Relaxed crystal structures

SrCaN (R3m), relaxed in optB86b-vdW:
{"group": "R3m", "cell": {"a": 3.685, "c": 19.781}, "sites": [["Ca", "3a", 0, 0, 0], ["Sr", "3a", 0, 0, 0.4659], ["N", "3a", 0, 0, 0.7274]]}

CaGaN (P4/nmm), relaxed in optB86b-vdW:
{"group": "P4/nmm", "origin": 2, "cell": {"a": 3.555, "c": 7.51}, "sites": [["Ca", "2c", 0.25, 0.25, 0.8516], ["Ga", "2c", 0.25, 0.25, 0.4181], ["N", "2c", 0.25, 0.25, 0.1704]]}

TaMoN (P4/nmm), relaxed in optB86b-vdW:
{"group": "P4/nmm", "origin": 2, "cell": {"a": 3.08, "c": 7.793}, "sites": [["Ta", "2c", 0.25, 0.25, 0.8352], ["Mo", "2c", 0.25, 0.25, 0.4033], ["N", "2c", 0.25, 0.25, 0.1242]]}

SrCaN (P3m1), relaxed in optB86b-vdW:
{"group": "P3m1", "cell": {"a": 3.683, "c": 6.622}, "sites": [["Ca", "1b", "1/3", "2/3", 0.321], ["Sr", "1c", "2/3", "1/3", 0.7175], ["N", "1a", 0, 0, 0.5026]]}

SrCaN (R-3m), relaxed in optB86b-vdW:
{"group": "R-3m", "cell": {"a": 3.685, "c": 39.54}, "sites": [["Ca", "6c", 0, 0, 0.382], ["Sr", "6c", 0, 0, 0.115], ["N", "6c", 0, 0, 0.7456]]}

TaWN (P4/nmm), relaxed in optB86b-vdW:
{"group": "P4/nmm", "origin": 2, "cell": {"a": 3.085, "c": 7.837}, "sites": [["Ta", "2c", 0.25, 0.25, 0.8358], ["W", "2c", 0.25, 0.25, 0.401], ["N", "2c", 0.25, 0.25, 0.123]]}

SrCaN (C2/m), relaxed in optB86b-vdW:
{"group": "C2/m", "cell": {"a": 13.557, "b": 3.696, "c": 6.376, "beta": 102.31}, "sites": [["Ca", "4i", 0.3412, 0, 0.1248], ["Sr", "4i", 0.1434, 0, 0.3677], ["N", "4i", 0.2486, 0, 0.7586]]}

NbMoN (P4/nmm), relaxed in optB86b-vdW:
{"group": "P4/nmm", "origin": 2, "cell": {"a": 3.088, "c": 7.783}, "sites": [["Nb", "2c", 0.25, 0.25, 0.838], ["Mo", "2c", 0.25, 0.25, 0.4033], ["N", "2c", 0.25, 0.25, 0.1279]]}
